Relaxed structures from a DFT study of RuCp2 adsorbed on amorphous Si2N2O with 1.7 NH2, 3.4 OH and 3.4 NH per nm²

They can include metastable forms and reference structures, such as a clean host or a free molecule. Learned potentials proposed many of the starting structures, and made any amorphous part.

A slab (C10H34N38O18RuSi35), relaxed in r2SCAN+rVV10 with the first 43 atoms held:
136
Lattice="10.922 0 0 0.0679 10.7905 0 0 0 33" pbc="T T F"
H 0.708 9.594 5
H 10.115 7.177 5.79
N 0.896 10.101 5.853
H 7.609 5.787 5.981
H 4.85 7.588 6.139
H 3.106 3.447 6.18
H 0.412 4.178 6.151
H 6.426 8.573 6.28
H 3.903 5.499 6.486
H 7.761 3.693 6.649
O 9.733 1.228 6.785
H 4.053 0.94 6.923
N 7.094 8.241 6.956
Si 10.594 10.637 6.956
N 2.712 3.195 7.079
Si 4.576 6.609 7.206
Si 7.427 6.565 7.23
Si 10.137 7.73 7.165
N 9.49 9.339 7.226
N 7.232 0.273 7.261
Si 1.631 9.395 7.302
H 3.095 9.39 7.338
N 7.762 3.068 7.436
Si 1.142 3.917 7.402
H 6.286 0.528 7.525
Si 8.35 1.5 7.583
N 0.922 7.84 7.628
Si 3.59 1.934 7.909
Si 7.85 9.495 7.861
N 6.018 6.035 8.082
N 8.939 6.819 8.06
N 0.775 10.541 8.269
N 3.588 7.161 8.469
O 0.424 2.97 8.571
N 1.164 5.246 8.554
Si 1.85 6.815 8.665
O 4.874 2.335 8.835
O 2.588 1.441 9.069
Si 8.107 3.356 9.133
N 8.503 1.684 9.304
N 9.365 4.446 9.44
Si 9.002 6.091 9.548
Si 0.161 4.258 9.594
Si 1.457 0.441 9.607
N 7.654 9.658 9.613
Si 6.163 5.468 9.731
N 6.686 3.828 9.954
Si 3.832 7.177 10.186
Si 7.767 0.536 10.257
Si 5.567 2.564 10.29
O 10.337 6.609 10.29
N 2.101 7.256 10.346
O 2.45 10.036 10.268
N 7.525 6.311 10.39
O 4.797 5.894 10.501
N 0.434 1.043 10.886
N 6.265 1.105 10.971
O 4.383 8.382 11.13
Si 1.802 8.782 11.062
N 0.132 9.111 11.07
O 4.595 3.357 11.301
N 0.426 4.023 11.32
Si 7.958 9.209 11.325
N 8.796 10.729 11.54
Si 10.427 7.641 11.551
Si 10.466 10.617 11.682
Si 0.836 2.422 11.865
Si 8.015 6.416 12.031
N 8.83 7.918 11.976
N 2.452 2.232 12.342
N 6.629 9.324 12.42
Si 5.922 0.171 12.452
Si 3.689 3.37 12.611
Si 3.974 8.977 12.647
Si 10.747 5.074 12.714
N 0.366 6.743 12.703
N 2.3 8.683 12.714
N 8.987 5.155 12.756
N 4.307 10.682 12.767
O 3.2 4.822 13.115
O 10.894 2.155 13.253
N 6.885 6.46 13.291
O 10.727 10.476 13.31
Si 3.242 1.129 13.43
O 6.6 0.983 13.71
Si 6.426 8.085 13.711
O 6.775 3.711 13.773
Si 1.371 7.677 13.778
N 4.378 2.416 13.894
N 4.753 8.184 13.925
Si 7.688 5.048 13.97
N 0.626 4.567 14.146
Si 0.327 0.892 14.227
Si 6.045 2.373 14.357
H 4.212 7.433 14.351
N 2.007 0.689 14.534
Si 2.257 5.015 14.467
H 10.774 9.087 14.53
H 0.339 3.695 14.559
N 2.355 6.685 14.783
O 0.501 8.478 14.906
O 7.281 8.433 15.062
H 2.211 0.004 15.254
H 3.375 3.396 15.435
H 4.742 10.321 15.54
O 10.48 1.024 15.648
H 9.525 1.13 15.599
N 8.085 5.175 15.61
O 2.835 4.152 15.719
H 6.862 9.028 15.701
H 2.2 6.926 15.756
H 8.663 5.954 15.894
N 6.435 2.305 16.015
H 8.33 4.333 16.11
H 6.253 1.454 16.538
H 6.234 3.115 16.585
C 4.492 10.134 16.575
H 8.418 10.313 16.623
H 4.558 7.897 16.67
C 4.384 8.837 17.17
H 4.069 1.386 17.434
C 4.111 0.316 17.576
C 8.047 10.155 17.624
H 7.983 7.925 17.751
C 7.835 8.88 18.231
Ru 5.94 9.962 18.202
H 7.746 1.437 18.439
C 4.011 9.011 18.536
C 7.664 0.371 18.587
C 3.884 10.411 18.786
H 3.852 8.222 19.254
C 7.392 9.098 19.57
H 3.538 0.075 19.724
C 7.328 10.508 19.79
H 7.146 8.332 20.288
H 6.961 0.203 20.706

A slab (C10H34N38O18RuSi35), relaxed in r2SCAN+rVV10 with the first 43 atoms held:
136
Lattice="10.922 0 0 0.0679 10.7905 0 0 0 33" pbc="T T F"
H 0.708 9.594 5
H 10.115 7.177 5.79
N 0.896 10.101 5.853
H 7.609 5.787 5.981
H 4.85 7.588 6.139
H 3.106 3.447 6.18
H 0.412 4.178 6.151
H 6.426 8.573 6.28
H 3.903 5.499 6.486
H 7.761 3.693 6.649
O 9.733 1.228 6.785
H 4.053 0.94 6.923
N 7.094 8.241 6.956
Si 10.594 10.637 6.956
N 2.712 3.195 7.079
Si 4.576 6.609 7.206
Si 7.427 6.565 7.23
Si 10.137 7.73 7.165
N 9.49 9.339 7.226
N 7.232 0.273 7.261
Si 1.631 9.395 7.302
H 3.095 9.39 7.338
N 7.762 3.068 7.436
Si 1.142 3.917 7.402
H 6.286 0.528 7.525
Si 8.35 1.5 7.583
N 0.922 7.84 7.628
Si 3.59 1.934 7.909
Si 7.85 9.495 7.861
N 6.018 6.035 8.082
N 8.939 6.819 8.06
N 0.775 10.541 8.269
N 3.588 7.161 8.469
O 0.424 2.97 8.571
N 1.164 5.246 8.554
Si 1.85 6.815 8.665
O 4.874 2.335 8.835
O 2.588 1.441 9.069
Si 8.107 3.356 9.133
N 8.503 1.684 9.304
N 9.365 4.446 9.44
Si 9.002 6.091 9.548
Si 0.161 4.258 9.594
Si 1.456 0.442 9.609
N 7.651 9.66 9.612
Si 6.164 5.468 9.73
N 6.687 3.83 9.953
Si 3.833 7.175 10.185
Si 7.766 0.538 10.257
Si 5.568 2.567 10.288
O 10.337 6.607 10.292
N 2.101 7.256 10.346
O 2.449 10.038 10.271
N 7.524 6.312 10.389
O 4.798 5.894 10.5
N 0.429 1.042 10.889
N 6.269 1.113 10.976
O 4.388 8.38 11.127
Si 1.803 8.782 11.063
N 0.133 9.11 11.067
O 4.587 3.367 11.283
N 0.417 4.019 11.325
Si 7.956 9.211 11.323
N 8.795 10.73 11.537
Si 10.425 7.643 11.55
Si 10.462 10.613 11.682
Si 0.828 2.419 11.871
Si 8.011 6.42 12.031
N 8.829 7.921 11.973
N 2.45 2.234 12.325
N 6.63 9.329 12.42
Si 5.928 0.177 12.456
Si 3.681 3.377 12.592
Si 3.981 8.978 12.642
Si 10.739 5.078 12.713
N 0.362 6.748 12.708
N 2.306 8.68 12.714
N 4.312 10.682 12.749
N 8.982 5.159 12.754
O 3.185 4.825 13.101
O 10.913 2.138 13.277
N 6.882 6.465 13.291
O 10.717 10.461 13.31
Si 3.251 1.131 13.4
O 6.587 0.986 13.725
O 6.76 3.715 13.747
Si 6.432 8.092 13.712
Si 1.376 7.675 13.777
N 4.372 2.424 13.869
N 4.758 8.196 13.929
Si 7.68 5.044 13.964
N 0.613 4.569 14.147
Si 0.345 0.857 14.224
Si 6.031 2.386 14.352
H 4.221 7.445 14.359
N 2.033 0.65 14.503
H 0.329 3.683 14.534
Si 2.248 5.008 14.457
H 10.76 9.062 14.556
N 2.356 6.676 14.781
O 0.524 8.485 14.917
O 7.301 8.431 15.054
H 2.309 10.662 15.121
H 3.395 3.393 15.393
O 10.461 0.938 15.631
N 8.069 5.141 15.606
H 6.955 9.116 15.643
H 4.741 10.317 15.573
O 2.823 4.12 15.696
H 2.203 6.915 15.755
H 8.671 5.891 15.916
N 6.351 2.365 16.02
H 8.255 4.278 16.097
H 0.06 1.005 16.433
H 8.4 10.746 16.533
H 6.223 1.511 16.552
H 6.095 3.172 16.57
C 4.533 10.119 16.615
H 4.75 7.893 16.717
C 4.53 8.822 17.219
H 4.02 1.351 17.476
H 8.242 8.244 17.531
C 8.094 10.475 17.533
C 4.126 0.286 17.622
C 8.03 9.152 18.073
Ru 6.043 10.053 18.194
H 7.635 1.672 18.482
C 7.667 0.597 18.573
C 4.192 8.98 18.597
C 3.985 10.371 18.846
H 4.11 8.187 19.323
C 7.634 9.25 19.441
H 3.646 0.022 19.793
C 7.451 10.633 19.751
H 7.494 8.424 20.12
H 7.085 0.245 20.706

A slab (C10H34N38O18RuSi35), relaxed in r2SCAN+rVV10 with the first 43 atoms held:
136
Lattice="10.922 0 0 0.0679 10.7905 0 0 0 33" pbc="T T F"
H 0.708 9.594 5
H 10.115 7.177 5.79
N 0.896 10.101 5.853
H 7.609 5.787 5.981
H 4.85 7.588 6.139
H 3.106 3.447 6.18
H 0.412 4.178 6.151
H 6.426 8.573 6.28
H 3.903 5.499 6.486
H 7.761 3.693 6.649
O 9.733 1.228 6.785
H 4.053 0.94 6.923
N 7.094 8.241 6.956
Si 10.594 10.637 6.956
N 2.712 3.195 7.079
Si 4.576 6.609 7.206
Si 7.427 6.565 7.23
Si 10.137 7.73 7.165
N 9.49 9.339 7.226
N 7.232 0.273 7.261
Si 1.631 9.395 7.302
H 3.095 9.39 7.338
N 7.762 3.068 7.436
Si 1.142 3.917 7.402
H 6.286 0.528 7.525
Si 8.35 1.5 7.583
N 0.922 7.84 7.628
Si 3.59 1.934 7.909
Si 7.85 9.495 7.861
N 6.018 6.035 8.082
N 8.939 6.819 8.06
N 0.775 10.541 8.269
N 3.588 7.161 8.469
O 0.424 2.97 8.571
N 1.164 5.246 8.554
Si 1.85 6.815 8.665
O 4.874 2.335 8.835
O 2.588 1.441 9.069
Si 8.107 3.356 9.133
N 8.503 1.684 9.304
N 9.365 4.446 9.44
Si 9.002 6.091 9.548
Si 0.161 4.258 9.594
Si 1.456 0.443 9.606
N 7.651 9.662 9.617
Si 6.163 5.469 9.731
N 6.686 3.829 9.955
Si 3.835 7.182 10.185
Si 7.765 0.541 10.262
Si 5.566 2.565 10.291
O 10.338 6.607 10.288
N 2.103 7.259 10.346
O 2.449 10.041 10.272
N 7.523 6.313 10.391
O 4.8 5.9 10.503
N 0.423 1.043 10.875
N 6.268 1.113 10.988
O 4.388 8.391 11.124
Si 1.804 8.785 11.063
N 0.133 9.11 11.064
O 4.584 3.365 11.284
N 0.428 4.021 11.316
Si 7.959 9.214 11.329
Si 10.427 7.641 11.547
N 8.798 10.732 11.543
Si 10.467 10.614 11.676
Si 0.824 2.416 11.859
Si 8.01 6.42 12.032
N 8.831 7.92 11.973
N 2.443 2.215 12.316
N 6.644 9.337 12.442
Si 5.927 0.184 12.48
Si 3.667 3.366 12.586
Si 3.981 8.975 12.647
Si 10.748 5.071 12.701
N 8.991 5.152 12.732
N 0.366 6.742 12.7
N 2.304 8.685 12.716
N 4.31 10.68 12.782
O 3.17 4.814 13.09
O 10.878 2.151 13.245
N 6.906 6.462 13.315
O 10.746 10.468 13.3
Si 3.235 1.131 13.425
O 6.587 1.014 13.739
Si 6.436 8.096 13.724
O 6.751 3.74 13.819
Si 1.373 7.671 13.775
N 4.358 2.427 13.872
N 4.758 8.159 13.91
Si 7.729 5.037 13.968
N 0.611 4.565 14.141
Si 0.318 0.891 14.224
H 4.224 7.399 14.328
Si 6.005 2.4 14.375
N 1.998 0.739 14.543
Si 2.244 5.005 14.452
H 10.798 9.095 14.543
H 0.31 3.7 14.56
N 2.358 6.671 14.766
O 0.514 8.471 14.913
O 7.257 8.546 15.069
H 2.217 0.157 15.344
H 3.34 3.373 15.441
H 9.514 0.858 15.622
O 10.469 0.972 15.646
N 8.257 5.094 15.57
O 2.825 4.152 15.708
H 2.305 6.929 15.746
H 3.175 9.105 15.679
H 9.049 5.671 15.811
H 6.748 8.451 15.887
H 5.603 10.173 16.029
N 6.293 2.373 16.061
H 8.219 4.254 16.128
H 5.243 5.939 16.09
H 5.96 1.576 16.585
H 6.066 3.218 16.572
C 3.57 9.452 16.619
C 4.875 10.002 16.81
C 5.266 6.201 17.139
H 7.346 6.971 17.424
H 3.234 5.589 17.834
C 6.376 6.761 17.845
C 2.908 9.417 17.883
Ru 4.686 8.152 17.963
C 4.195 6.022 18.065
H 1.903 9.064 18.058
C 5.024 10.294 18.203
H 5.9 10.713 18.676
C 3.81 9.933 18.863
C 5.989 6.929 19.209
C 4.643 6.472 19.345
H 3.61 10.033 19.918
H 6.608 7.326 19.999
H 4.064 6.467 20.255

A slab (C10H34N38O18RuSi35), relaxed in r2SCAN+rVV10 with the first 43 atoms held:
136
Lattice="10.922 0 0 0.0679 10.7905 0 0 0 33" pbc="T T F"
H 0.708 9.594 5
H 10.115 7.177 5.79
N 0.896 10.101 5.853
H 7.609 5.787 5.981
H 4.85 7.588 6.139
H 3.106 3.447 6.18
H 0.412 4.178 6.151
H 6.426 8.573 6.28
H 3.903 5.499 6.486
H 7.761 3.693 6.649
O 9.733 1.228 6.785
H 4.053 0.94 6.923
N 7.094 8.241 6.956
Si 10.594 10.637 6.956
N 2.712 3.195 7.079
Si 4.576 6.609 7.206
Si 7.427 6.565 7.23
Si 10.137 7.73 7.165
N 9.49 9.339 7.226
N 7.232 0.273 7.261
Si 1.631 9.395 7.302
H 3.095 9.39 7.338
N 7.762 3.068 7.436
Si 1.142 3.917 7.402
H 6.286 0.528 7.525
Si 8.35 1.5 7.583
N 0.922 7.84 7.628
Si 3.59 1.934 7.909
Si 7.85 9.495 7.861
N 6.018 6.035 8.082
N 8.939 6.819 8.06
N 0.775 10.541 8.269
N 3.588 7.161 8.469
O 0.424 2.97 8.571
N 1.164 5.246 8.554
Si 1.85 6.815 8.665
O 4.874 2.335 8.835
O 2.588 1.441 9.069
Si 8.107 3.356 9.133
N 8.503 1.684 9.304
N 9.365 4.446 9.44
Si 9.002 6.091 9.548
Si 0.161 4.258 9.594
Si 1.457 0.441 9.607
N 7.653 9.66 9.616
Si 6.161 5.466 9.728
N 6.686 3.828 9.955
Si 3.834 7.18 10.186
Si 7.766 0.539 10.26
Si 5.566 2.565 10.291
O 10.335 6.606 10.295
N 2.103 7.258 10.347
O 2.447 10.037 10.273
N 7.522 6.309 10.384
O 4.797 5.896 10.5
N 0.426 1.042 10.88
N 6.268 1.112 10.979
O 4.39 8.387 11.128
Si 1.804 8.781 11.069
N 0.133 9.107 11.076
O 4.593 3.364 11.295
N 0.425 4.019 11.32
Si 7.958 9.215 11.33
N 8.8 10.731 11.541
Si 10.422 7.64 11.556
Si 10.467 10.614 11.681
Si 0.829 2.414 11.863
Si 7.999 6.409 12.025
N 8.821 7.912 11.975
N 2.447 2.217 12.321
N 6.638 9.347 12.435
Si 5.926 0.194 12.475
Si 3.671 3.367 12.594
Si 3.988 8.98 12.65
N 8.985 5.149 12.745
Si 10.748 5.071 12.702
N 0.365 6.74 12.705
N 2.311 8.681 12.72
N 4.311 10.687 12.778
O 3.161 4.812 13.094
O 10.889 2.152 13.255
N 6.872 6.442 13.285
O 10.742 10.474 13.307
Si 3.238 1.133 13.431
O 6.598 1.038 13.718
Si 6.452 8.091 13.704
Si 1.377 7.671 13.781
N 4.357 2.432 13.883
N 4.779 8.183 13.918
O 6.746 3.765 13.959
Si 7.73 5.06 13.985
Si 0.325 0.891 14.235
N 0.594 4.574 14.155
Si 5.996 2.384 14.418
H 4.255 7.43 14.359
N 2.004 0.727 14.547
H 0.328 3.678 14.531
Si 2.237 5.006 14.458
H 10.814 9.115 14.512
N 2.356 6.67 14.775
O 0.501 8.473 14.903
O 7.348 8.505 15.01
H 2.227 0.139 15.344
H 3.334 3.362 15.426
H 7.791 7.762 15.437
N 8.357 5.315 15.547
H 9.525 0.879 15.646
H 9.349 5.507 15.61
O 10.482 0.975 15.658
O 2.803 4.128 15.701
H 3.315 9.079 15.682
H 2.328 6.935 15.755
N 6.242 2.249 16.1
H 5.015 5.804 16.229
H 8.064 4.715 16.304
H 5.777 9.865 16.37
H 5.96 1.389 16.553
H 5.977 3.033 16.682
C 3.613 9.379 16.672
C 4.926 9.816 17.035
C 5.023 6.039 17.284
H 7.095 6.818 17.631
C 2.797 9.379 17.845
H 2.967 5.442 17.925
H 1.752 9.112 17.885
C 6.122 6.573 18.026
Ru 4.469 7.986 18.115
C 3.925 5.863 18.183
C 4.918 10.087 18.44
C 3.606 9.814 18.938
H 5.758 10.428 19.026
C 5.703 6.724 19.384
C 4.346 6.287 19.479
H 3.282 9.924 19.962
H 6.306 7.102 20.194
H 3.747 6.273 20.376
